Computed properties of HfZrBi (I4/mmm)

This crystal was derived from ScZrBi (I4/mmm; itself a constructed crystal) by replacing Sc by Hf.

Structure relaxed by r2SCAN in our DFT code. Relaxed separately: the hybrid HSE06 (our DFT code), PBEsol (our DFT code) and the machine-learned potential PET-OMAD-S.

Computing times, on virtual CPUs of a shared AMD EPYC server
Method | k-points | One run
r2SCAN (our DFT code) | 10×10×10 | 82 s on 1 CPU
r2SCAN (VASP) | 10×10×10 | not given
PBEsol (our DFT code) | 10×10×10 | 49 s on 1 CPU
r2SCAN+SOC (our DFT code) | 10×10×10 | 2.1 min on 2 CPUs
TM (VASP) | 10×10×10 | not given
HSE06 (our DFT code) | 8×8×8 | 47 s on 12 CPUs
PET-OMAD-S | n/a | under 1 s on 1 CPU
One run is the wall time to compute the 6-atom cell from scratch, at fixed geometry with those k-points, plus any analysis of its bands, orbitals and charges, which differs between methods.

HSE06 tends to make a metal's bands too wide and its moments too large, so a GGA is often nearer to measurement. The density of states is a broadened average over interpolated bands, and can be 20% or more from the value at the Fermi level itself.

The crystal is tetragonal (I4/mmm). Its primitive cell in JSON:
{"lattice_angstrom": [[0.0, -4.2542, 0.0], [-4.2542, 0.0, 0.0], [2.1271, -2.1271, -7.8253]], "species": ["Hf", "Hf", "Zr", "Zr", "Bi", "Bi"], "fractional": [[0.1661, 0.8339, 0.6678], [0.8339, 0.1661, 0.3322], [0.5, 0.0, 0.0], [0.0, 0.5, 0.0], [0.3554, 0.6446, 0.2892], [0.6446, 0.3554, 0.7108]]}

Property | r2SCAN | HSE06 | PBEsol | PET-OMAD-S
Formation energy (eV/atom) | −0.242 | −0.278 | −0.243 | −0.246
Volume per atom (Å³) | 23.60 | 23.32 | 22.98 | 22.91
Bulk modulus (GPa) | n/a | n/a | n/a | 101
Density of states at E_F (states/eV per atom) | 0.71 | 0.56 | 0.78 | n/a
Highest phonon at Γ (cm⁻¹) | 244 | 261 | 243 | 230

It has no band gap in r2SCAN, and the states at the Fermi level are mainly Zr d and Hf d. It has none in HSE06 either.

At 0 K, r2SCAN finds no imaginary vibration at the zone centre, though PBEsol finds almost no stiffness against one strain.